Relaxed surfaces of Mo3Al2C (P4132)

Miller indices refer to the conventional cell with roughly a = 6.8 Å. A slab's termination, or an adsorbate's site, needn't be the most stable one. Unless it was free, the lattice is the bulk crystal's, which may come from another functional.

A (110) slab (24 Al, 12 C and 36 Mo atoms), relaxed in LDA:
72
Lattice="6.7795 0 0 0 9.5876 0 0 0 28.226" pbc="T T F"
Al 3.78 2.286 7.454
Al 4.695 4.904 7.454
Mo 5.158 7.519 7.53
Mo 3.316 9.259 7.53
Al 5.819 0.591 7.74
Al 2.655 6.6 7.74
C 0.847 3.595 8.439
Mo 1.359 1.611 8.76
Mo 0.335 5.579 8.76
Mo 0.847 8.389 8.773
Mo 5.785 3.107 9.149
Mo 2.69 4.084 9.149
C 5.921 7.243 9.329
C 2.553 9.536 9.329
Mo 4.237 8.389 9.883
Mo 3.693 1.565 10.173
Mo 4.781 5.626 10.173
Al 6.243 0.674 10.385
Al 2.231 6.517 10.385
C 4.237 3.595 10.522
Al 1.21 2.378 11.212
Al 0.485 4.812 11.212
Mo 6.576 7.534 11.281
Mo 1.898 9.245 11.281
Mo 5.413 2.788 12.076
Mo 3.061 4.402 12.076
Al 4.664 0.014 12.276
Al 3.81 7.177 12.276
Al 2.939 1.74 12.915
Al 5.536 5.45 12.915
C 0.847 8.389 12.91
Mo 0.359 0.847 13.342
Mo 1.336 6.344 13.342
Mo 0.847 3.595 13.657
C 5.932 2.403 14.113
C 2.542 4.787 14.113
Mo 5.932 7.943 14.113
Mo 2.542 8.835 14.113
Mo 4.237 3.595 14.569
Mo 4.725 0.847 14.884
Mo 3.749 6.344 14.884
Al 2.146 1.74 15.311
Al 6.328 5.45 15.311
C 4.237 8.389 15.316
Al 0.421 0.014 15.95
Al 1.274 7.177 15.95
Mo 6.451 2.788 16.15
Mo 2.023 4.402 16.15
Mo 5.288 7.534 16.945
Mo 3.186 9.245 16.945
Al 3.875 2.378 17.014
Al 4.6 4.812 17.014
C 0.847 3.595 17.704
Al 5.621 0.674 17.841
Al 2.854 6.517 17.841
Mo 1.391 1.565 18.053
Mo 0.304 5.626 18.053
Mo 0.847 8.389 18.343
C 5.943 7.243 18.897
C 2.532 9.536 18.897
Mo 6.079 3.107 19.077
Mo 2.395 4.084 19.077
Mo 3.725 1.611 19.466
Mo 4.749 5.579 19.466
Mo 4.237 8.389 19.453
C 4.237 3.595 19.787
Al 6.045 0.591 20.486
Al 2.429 6.6 20.486
Mo 6.706 7.519 20.696
Mo 1.768 9.259 20.696
Al 1.305 2.286 20.772
Al 0.39 4.904 20.772

A (111) slab (24 Al, 12 C and 36 Mo atoms), relaxed in LDA with the first 24 atoms held:
72
Lattice="9.5876 0 0 4.7938 8.3031 0 0 0 25.8623" pbc="T T F"
Al 9.588 5.535 11.204
C 4.794 2.768 11.493
Mo 10.323 2.768 11.493
Mo 6.823 6.282 11.493
Mo 11.617 7.556 11.493
Al 0 0 11.781
Al 2.397 0.651 12.241
Al 7.826 1.75 12.241
Al 4.159 5.902 12.241
Mo 5.162 1.172 12.849
Mo 3.228 3.247 12.849
Mo 5.992 3.884 12.849
C 10.786 3.46 13.45
Mo 8.757 4.097 13.45
C 7.191 5.535 13.45
Mo 11.249 5.535 13.45
Mo 8.757 6.974 13.45
C 10.786 7.611 13.45
Mo 9.955 1.596 14.05
Mo 5.992 7.187 14.05
Mo 12.815 7.824 14.05
Al 3.032 1.017 14.658
Al 7.191 2.117 14.658
Al 4.159 5.169 14.658
Al 0 0 7.315
Mo 6.78 0.682 7.754
Mo 1.994 2.09 7.754
Al 4.794 2.768 7.803
Mo 5.607 5.531 7.754
C 9.588 5.535 7.877
Al 4.02 0.313 8.124
Al 7.307 3.325 8.124
Al 3.055 4.665 8.124
Mo 10.115 3.951 8.96
Mo 7.951 5.871 8.96
Mo 10.696 6.785 8.96
Mo 8.777 1.45 9.493
Mo 13.531 6.877 9.493
Mo 6.454 8.28 9.493
C 7.238 0.033 9.578
C 1.203 2.018 9.578
C 5.94 6.252 9.578
Mo 6.003 1.669 10.143
Mo 3.237 2.27 10.143
Mo 5.141 4.365 10.143
Al 7.822 3.751 10.67
Al 12.016 4.899 10.67
Al 8.925 7.956 10.67
Al 4.794 2.768 15.032
Mo 5.548 0.02 15.393
Mo 2.037 3.488 15.393
Mo 6.796 4.795 15.393
C 0 0 15.508
Al 9.588 5.535 15.691
Al 8.947 3.142 16.131
Al 11.98 6.177 16.131
Al 7.836 7.287 16.131
Mo 7.948 0.378 16.868
Mo 1.147 1.231 16.868
Mo 5.287 6.694 16.868
Mo 3.911 1.402 17.186
Mo 6.418 2.686 17.186
Mo 4.053 4.216 17.186
C 5.903 0.718 17.466
C 2.464 2.832 17.466
C 6.014 4.753 17.466
Mo 10.775 4.312 17.814
Mo 7.934 5.119 17.814
Mo 10.053 7.176 17.814
Al 8.807 2.545 18.516
Al 12.568 6.354 18.516
Al 7.388 7.707 18.516

A (211) slab (32 Al, 16 C and 48 Mo atoms), relaxed in LDA:
96
Lattice="9.5876 0 0 0 11.7424 0 0 0 25.5409" pbc="T T F"
Al 8.763 1.177 7.465
Mo 7.94 10.277 7.544
Mo 6.981 3.109 7.681
Mo 1.054 11.021 7.818
Al 9.582 3.722 7.933
C 5.983 10.327 7.865
Al 7.862 7.65 8.052
Mo 5.223 8.226 8.187
Al 2.479 8.624 8.285
Al 2.491 4.129 8.441
Mo 4.075 10.829 8.407
C 2.478 0.42 8.477
C 5.054 6.267 8.592
Mo 0.727 6.376 8.7
Mo 6.358 0.487 8.813
Al 7.814 5.252 8.944
Mo 3.851 1.756 9.209
C 5.857 2.448 9.187
Al 0.048 9.027 9.26
Mo 5.186 4.43 9.369
Mo 1.179 1.789 9.499
Al 8.921 11.509 9.66
Mo 3.262 6.414 9.839
Mo 6.799 9.666 9.794
Mo 7.984 2.47 9.873
Mo 1.982 10.865 10.283
Mo 6.004 7.054 10.365
Al 4.038 9.037 10.379
C 1.246 6.267 10.605
Mo 0.253 4.332 10.69
Al 2.971 3.702 10.929
Al 4.761 11.42 10.866
Mo 8.826 6.91 10.998
Mo 5.529 2.326 11.305
C 0.131 2.379 11.305
Mo 1.643 8.271 11.337
Al 7.182 0.175 11.416
Al 7.177 4.718 11.366
C 7.291 8.297 11.391
Al 2.992 1.278 11.736
Mo 8.785 9.657 11.92
Al 4.767 5.165 11.98
Mo 0.409 0.477 12.089
C 1.228 10.191 12.165
Al 4.12 7.556 12.391
Mo 2.006 5.784 12.477
Mo 5.971 9.575 12.475
Mo 8.049 2.521 12.713
Mo 3.255 10.2 12.828
Mo 1.177 3.146 13.066
Al 8.914 5.165 13.15
Mo 6.8 6.937 13.064
C 6.022 2.53 13.376
Mo 5.203 0.502 13.451
Mo 3.991 3.064 13.621
Al 9.56 7.556 13.561
Al 7.786 11.443 13.805
Al 2.388 0.804 14.125
C 2.497 4.424 14.15
Mo 6.437 4.45 14.204
Al 2.384 8.003 14.175
C 4.925 10.342 14.236
Mo 0.735 10.395 14.236
Mo 4.032 5.811 14.543
Al 7.765 9.019 14.612
Al 9.555 1.301 14.675
C 6.04 6.454 14.936
Mo 5.046 8.388 14.851
Al 8.832 3.684 15.162
Mo 1.21 5.667 15.176
Mo 6.776 1.856 15.257
Mo 2.005 3.055 15.747
Mo 8.056 6.307 15.702
Mo 3.19 10.251 15.668
Al 4.127 1.212 15.881
Mo 5.973 10.932 16.041
Mo 0.392 8.291 16.172
Al 4.842 3.694 16.28
Mo 8.645 10.965 16.332
C 1.063 10.273 16.354
Al 3.02 7.469 16.597
Mo 1.565 0.492 16.728
Mo 5.521 6.345 16.841
C 0.26 6.454 16.949
C 7.272 0.559 17.064
Mo 8.869 1.892 17.134
Al 7.284 8.592 17.099
Al 7.273 4.097 17.256
Mo 0.429 4.495 17.354
Al 3.068 5.071 17.489
Al 4.788 8.999 17.608
Mo 5.848 1.7 17.723
C 1.189 2.394 17.675
Mo 2.187 9.612 17.859
Mo 3.146 2.444 17.997
Al 3.97 11.544 18.076

A (221) slab (40 Al, 20 C and 60 Mo atoms), relaxed in LDA with the first 38 atoms held:
120
Lattice="9.5876 0 0 4.7938 14.3815 0 0 0 25.7463" pbc="T T F"
Al 2.397 4.159 10.846
Mo 5.992 10.94 10.808
Al 7.826 13.159 10.813
Mo 2.029 1.385 10.853
Mo 8.757 7.804 11.071
C 10.786 7.191 11.245
Mo 5.162 4.826 11.29
Al 8.953 1.222 11.677
C 4.794 12.384 11.81
Mo 10.323 12.384 11.81
Al 4.159 9.164 11.942
Mo 9.955 5.561 12.33
C 5.992 3.196 12.375
Mo 3.963 2.583 12.548
Al 7.191 6.228 12.773
Mo 6.823 9.002 12.766
Al 9.588 9.799 12.84
Al 7.826 11.609 12.807
Mo 5.992 13.828 12.811
C 2.397 1.198 12.94
Mo 6.455 1.198 12.94
Mo 8.021 3.564 12.895
Al 4.794 6.979 13.039
Mo 12.815 13.215 12.984
Mo 1.198 2.951 13.068
Al 3.032 5.169 13.072
Mo 11.617 7.776 13.113
Al 11.985 10.551 13.106
Mo 8.757 14.195 13.331
Mo 5.162 11.217 13.549
C 10.786 13.582 13.505
Al 8.953 7.614 13.937
Mo 5.529 4.394 14.069
C 9.588 4.394 14.069
Al 8.953 1.175 14.202
C 5.992 9.588 14.634
Mo 9.955 11.953 14.59
Mo 3.963 8.975 14.808
Al 9.033 10.707 7.465
Mo 5.497 13.803 7.561
C 9.578 14.218 7.601
C 10.787 4.792 7.792
Al 12.509 13.298 8.038
Mo 5.025 7.245 8.114
Al 11.985 7.789 8.09
Al 7.699 6.666 8.196
Al 4.688 11.375 8.211
C 7.242 2.832 8.277
Mo 8.812 4.181 8.264
Mo 5.978 1.145 8.394
Mo 11.501 10.611 8.369
Mo 3.106 5.176 8.485
Mo 3.132 0.279 8.582
Mo 1.525 2.955 8.638
Mo 6.036 4.528 8.642
Al 9.573 8.508 8.551
Al 7.163 12.023 8.563
Mo 6.912 9.208 8.65
C 1.158 0.917 8.812
Mo 8.739 1.477 8.883
Mo 10.01 12.818 9.044
Al 4.078 2.772 9.282
Al 4.105 9.256 9.397
Mo 10.296 5.981 9.485
C 4.785 5.945 9.589
Mo 5.178 13.558 9.994
C 10.803 11.166 10.154
Mo 8.771 10.548 10.33
Mo 6.829 2.721 10.483
Al 7.83 5.329 10.497
Al 11.982 14.199 10.456
Mo 5.992 7.415 10.59
Al 9.546 3.454 10.68
Mo 3.212 6.838 10.687
C 7.173 9.174 10.655
Mo 12.849 11.528 10.68
Al 4.778 0.676 10.75
Mo 11.244 9.202 10.768
Mo 1.946 1.075 15.014
Al 3.075 3.626 15.076
Mo 10.793 5.843 15.052
Mo 6.433 7.553 15.118
Al 7.405 12.822 15.127
Mo 8.049 5.267 15.161
C 11.953 7.625 15.241
Mo 7.979 9.998 15.196
Al 4.82 13.33 15.18
Al 4.681 1.518 15.272
Mo 10.746 9.367 15.3
Al 7.136 2.57 15.356
Al 12.623 11.486 15.36
Mo 11.622 14.098 15.38
Mo 3.95 6.239 15.507
C 5.986 5.562 15.775
Mo 10.018 3.273 15.973
C 9.567 10.894 16.316
Mo 5.48 10.773 16.393
Al 8.884 7.555 16.461
Mo 5.18 3.896 16.793
Mo 8.796 0.996 16.883
C 1.166 1.597 17.055
Mo 11.708 7.559 17.245
Mo 10.78 12.358 17.245
Mo 3.063 2.147 17.258
Al 2.368 4.731 17.292
Mo 6.315 13.939 17.311
Al 4.764 8.242 17.355
Mo 7.875 11.638 17.423
Mo 6.09 1.336 17.49
Mo 6.766 6.151 17.511
Mo 13.576 12.661 17.548
C 12.038 14.059 17.55
Al 9.491 5.437 17.601
Al 7.746 3.506 17.707
Mo 9.841 9.542 17.748
Al 12.491 10.141 17.653
Al 8.843 14.109 17.744
Al 7.188 8.995 17.774
C 5.938 12.038 18.013
Al 4.239 5.97 18.352

A (210) slab (32 Al, 16 C and 48 Mo atoms), relaxed in LDA:
96
Lattice="6.7795 0 0 0 15.1594 0 0 0 26.5352" pbc="T T F"
Al 4.807 4.058 7.416
Al 0.951 7.681 7.415
Mo 1.455 0.55 7.628
C 2.689 14.072 7.641
C 0.942 2.545 7.798
Mo 4.157 12.822 7.784
Al 1.699 10.436 7.889
Mo 5.359 6.546 8.189
Al 2.818 5.585 8.267
Mo 5.941 1.871 8.6
Mo 2.782 2.79 8.608
Al 6.17 14.332 8.575
Mo 3.247 8.238 8.674
Mo 0.368 4.302 8.804
Al 5.896 9.013 9.029
Mo 6.354 11.704 9.042
Mo 3.568 0.166 9.065
Mo 1.949 12.954 9.292
Al 3.832 10.748 9.495
C 4.276 1.949 9.848
C 5.929 5.767 9.909
Mo 0.99 6.868 9.896
Al 1.106 0.434 10.116
Mo 4.81 3.93 10.247
Al 4.573 13.132 10.34
Mo 1.346 9.676 10.447
C 2.622 8.042 10.594
Al 2.23 4.614 10.673
Mo 4.118 6.612 10.695
C 0.829 11.686 10.679
Al 0.441 2.79 10.925
Mo 5.384 0.627 11.117
Mo 3.011 2.1 11.508
Mo 5.795 10.95 11.544
Al 2.866 14.527 11.535
Mo 0.244 13.486 11.573
Al 6.22 8.25 11.768
Mo 2.618 11.793 11.824
Mo 6.453 5.438 11.896
Mo 3.661 9.222 12.018
Mo 1.993 7.051 12.399
Al 5.48 2.909 12.745
Al 3.762 4.759 12.699
Mo 0.832 0.876 12.825
C 5.974 14.761 12.935
C 4.276 11.031 12.957
Al 1.207 9.617 13.142
Mo 4.707 13.102 13.095
Mo 1.317 3.573 13.44
Al 4.597 7.059 13.393
C 2.584 1.915 13.6
C 0.886 5.644 13.578
Mo 4.222 0.64 13.71
Al 0.372 11.916 13.836
Al 2.09 13.766 13.79
Mo 5.383 9.624 14.137
Mo 0.271 7.453 14.518
Mo 3.064 11.237 14.639
Mo 6.008 4.882 14.711
Al 2.83 8.425 14.767
Al 6.256 2.148 15.001
Mo 3.634 3.19 14.962
Mo 2.405 5.726 14.991
Mo 6.401 14.575 15.027
Mo 1.994 0.889 15.418
Al 3.831 13.885 15.61
Mo 0.729 10.064 15.84
C 4.219 4.989 15.857
C 6.011 8.633 15.942
Al 5.619 12.061 15.863
Mo 4.735 6.999 16.089
Al 1.183 3.543 16.196
Mo 1.42 12.745 16.288
Al 4.495 1.082 16.419
Mo 4.38 9.808 16.639
C 2.539 10.909 16.626
C 0.886 14.726 16.687
Al 0.442 5.928 17.04
Mo 5.338 3.721 17.244
Mo 0.179 1.35 17.47
Mo 2.965 4.971 17.493
Al 2.506 7.663 17.507
Mo 3.758 12.374 17.731
Mo 6.637 8.437 17.861
Mo 6.171 13.885 17.927
Mo 2.551 14.804 17.936
Al 2.78 2.343 17.96
Mo 1.969 10.13 18.346
Al 6.208 11.09 18.268
Al 5.089 6.239 18.646
C 4.332 14.13 18.738
Mo 0.767 3.853 18.751
Mo 4.845 0.966 18.907
C 6.079 2.603 18.894
Al 4.341 8.994 19.12
Al 1.417 12.617 19.119

A (310) slab (40 Al, 20 C and 60 Mo atoms), relaxed in LDA:
120
Lattice="6.7795 0 0 0 21.4386 0 0 0 25.3633" pbc="T T F"
Al 4.709 18.648 7.426
C 5.864 4.656 7.8
Al 6.126 13.437 7.825
Al 5.695 8.102 7.953
Mo 6.196 10.734 7.974
Mo 4.96 2.928 8.126
Mo 5.711 16.267 8.093
Mo 0.619 5.923 8.197
Al 0.58 1.517 8.336
Al 3.68 9.866 8.264
C 0.821 16.765 8.289
Al 2.285 3.689 8.416
Al 2.695 20.001 8.435
Mo 1.989 12.251 8.476
Mo 3.624 14.428 8.558
Mo 2.728 17.029 8.595
Mo 5.235 21.082 8.578
C 2.665 6.913 8.748
Mo 4.358 5.749 8.793
Mo 0.248 18.716 8.799
Mo 1.421 8.539 8.971
Al 1.12 14.784 9.044
C 0.944 10.652 9.236
Mo 3.201 1.193 9.289
Al 4.516 12.049 9.419
C 4.346 16.091 9.531
Mo 6.493 4.152 9.818
Mo 4.851 18.101 10.116
C 5.953 19.934 10.124
Al 6.266 7.058 10.24
Mo 0.936 21.067 10.171
Al 5.641 1.633 10.33
Mo 6.036 9.8 10.306
Mo 3.669 8.018 10.385
Al 3.847 3.531 10.467
Mo 2.016 5.746 10.475
Mo 0.261 12.369 10.526
Mo 5.457 14.552 10.483
Al 0.545 16.774 10.573
Mo 2.365 10.563 10.74
Al 2.221 18.707 10.73
Al 2.8 13.405 10.775
Mo 1.39 2.35 11.042
Mo 4.142 20.64 10.988
C 2.51 0.542 11.172
Mo 3.116 16.076 11.218
C 4.228 9.734 11.429
Al 4.671 5.635 11.542
C 0.892 4.331 11.609
Al 1.22 8.265 11.641
Mo 6.478 19.306 12.082
Mo 4.779 11.608 12.17
C 5.989 13.35 12.153
Mo 0.862 14.677 12.294
Al 5.568 16.649 12.417
Al 6.351 0.573 12.491
Mo 3.755 1.568 12.491
Mo 5.994 3.324 12.522
Mo 5.404 8.289 12.586
Al 0.445 10.468 12.681
Al 3.835 18.474 12.683
Mo 2.604 4.179 12.842
Mo 2.014 20.653 12.777
Mo 0.366 5.936 12.873
Al 2.962 6.93 12.872
Al 2.178 12.293 12.947
Mo 4.252 14.265 13.069
C 2.599 15.592 13.21
Mo 1.39 17.334 13.193
Mo 3.089 9.637 13.281
Al 4.61 20.677 13.722
Al 1.281 1.869 13.821
C 4.282 3.172 13.754
C 0.838 19.208 13.934
Mo 6.506 12.866 14.146
C 5.9 6.962 14.191
Mo 4.779 5.154 14.321
Mo 0.752 8.302 14.376
Al 5.61 10.235 14.633
Al 6.189 15.537 14.588
Mo 5.754 18.379 14.623
Al 3.934 12.169 14.791
Mo 3.651 16.573 14.837
Mo 5.405 1.757 14.889
Al 0.457 3.973 14.896
Mo 2.067 14.39 14.881
Al 2.251 5.871 15.033
Mo 0.279 20.924 14.978
Al 2.876 0.445 15.124
Mo 2.646 19.142 15.057
Mo 4.325 7.875 15.192
C 2.563 9.008 15.239
Mo 1.461 10.841 15.247
Mo 3.103 3.352 15.545
C 0.956 12.851 15.832
Al 1.126 16.893 15.945
Mo 6.591 6.31 16.074
C 4.334 18.29 16.128
Al 4.51 14.158 16.319
Mo 4.811 20.403 16.392
C 6.055 0.59 16.615
Mo 0.968 1.755 16.571
Mo 3.638 10.226 16.564
Mo 1.845 7.86 16.786
Mo 6.118 11.913 16.768
Mo 0.235 14.514 16.805
Al 5.674 3.815 16.948
Al 6.084 8.941 16.928
Mo 5.379 16.691 16.887
Al 3.97 5.986 17.027
C 4.211 12.177 17.074
Al 0.29 19.076 17.1
Mo 4.009 1.581 17.166
Mo 1.57 4.576 17.237
Mo 2.321 12.675 17.271
Mo 2.807 18.208 17.389
Al 2.305 20.84 17.41
Al 2.736 15.505 17.538
C 2.475 2.847 17.563
Al 1.319 10.294 17.937
